Relaxed crystal structures

Li5Ni2F12 (P312), relaxed in r2SCAN+U:
{"group": "P312", "cell": {"a": 4.846, "c": 8.792}, "sites": [["Li", "1a", 0, 0, 0], ["Li", "2g", 0, 0, 0.2849], ["Li", "2h", "1/3", "2/3", 0.2359], ["Ni", "1e", "2/3", "1/3", 0], ["Ni", "1f", "2/3", "1/3", 0.5], ["F", "6l", 0.3346, 0.0154, 0.1235], ["F", "6l", 0.3672, 0.0296, 0.6159]]}

Cd3Ni2F12 (R3), relaxed in r2SCAN+U:
{"group": "R3", "cell": {"a": 5.341, "c": 27.522}, "sites": [["Ni", "3a", 0, 0, 0], ["Ni", "3a", 0, 0, 0.1659], ["Cd", "3a", 0, 0, 0.4114], ["Cd", "3a", 0, 0, 0.5901], ["Cd", "3a", 0, 0, 0.8363], ["F", "9b", 0.2743, 0.9962, 0.0364], ["F", "9b", 0.7277, 0.0024, 0.9629], ["F", "9b", 0.6842, 0.9941, 0.1256], ["F", "9b", 0.2957, 0.9816, 0.2083]]}
